Relaxed crystal structures

Sr2NiO2Cl2 (I4/mmm), relaxed in r2SCAN+U:
{"group": "I4/mmm", "cell": {"a": 4.067, "c": 15.059}, "sites": [["Sr", "4e", 0, 0, 0.3938], ["Ni", "2a", 0, 0, 0], ["O", "4c", 0, 0.5, 0], ["Cl", "4e", 0, 0, 0.1781]]}

Ni3PdO4 (Pm-3m), relaxed in r2SCAN+U:
{"group": "Pm-3m", "cell": {"a": 4.291}, "sites": [["Pd", "1a", 0, 0, 0], ["Ni", "3c", 0, 0.5, 0.5], ["O", "1b", 0.5, 0.5, 0.5], ["O", "3d", 0.5, 0, 0]]}

AcNiO2F (I4/mcm), relaxed in r2SCAN+U:
{"group": "I4/mcm", "cell": {"a": 5.72, "c": 7.853}, "sites": [["Ac", "4b", 0, 0.5, 0.25], ["Ni", "4c", 0, 0, 0], ["F", "4a", 0, 0, 0.25], ["O", "8h", 0.2065, 0.7065, 0]]}

LiNi3O3F (P4/mmm), relaxed in r2SCAN+U:
{"group": "P4/mmm", "cell": {"a": 4.216, "c": 4.058}, "sites": [["Li", "1a", 0, 0, 0], ["F", "1b", 0, 0, 0.5], ["Ni", "1c", 0.5, 0.5, 0], ["Ni", "2e", 0, 0.5, 0.5], ["O", "2f", 0, 0.5, 0], ["O", "1d", 0.5, 0.5, 0.5]]}

MgNi4O5 (R-3m), relaxed in r2SCAN+U:
{"group": "R-3m", "cell": {"a": 2.967, "c": 36.087}, "sites": [["Mg", "3a", 0, 0, 0], ["Ni", "6c", 0, 0, 0.2], ["Ni", "6c", 0, 0, 0.3999], ["O", "6c", 0, 0, 0.1], ["O", "6c", 0, 0, 0.3004], ["O", "3b", 0, 0, 0.5]]}
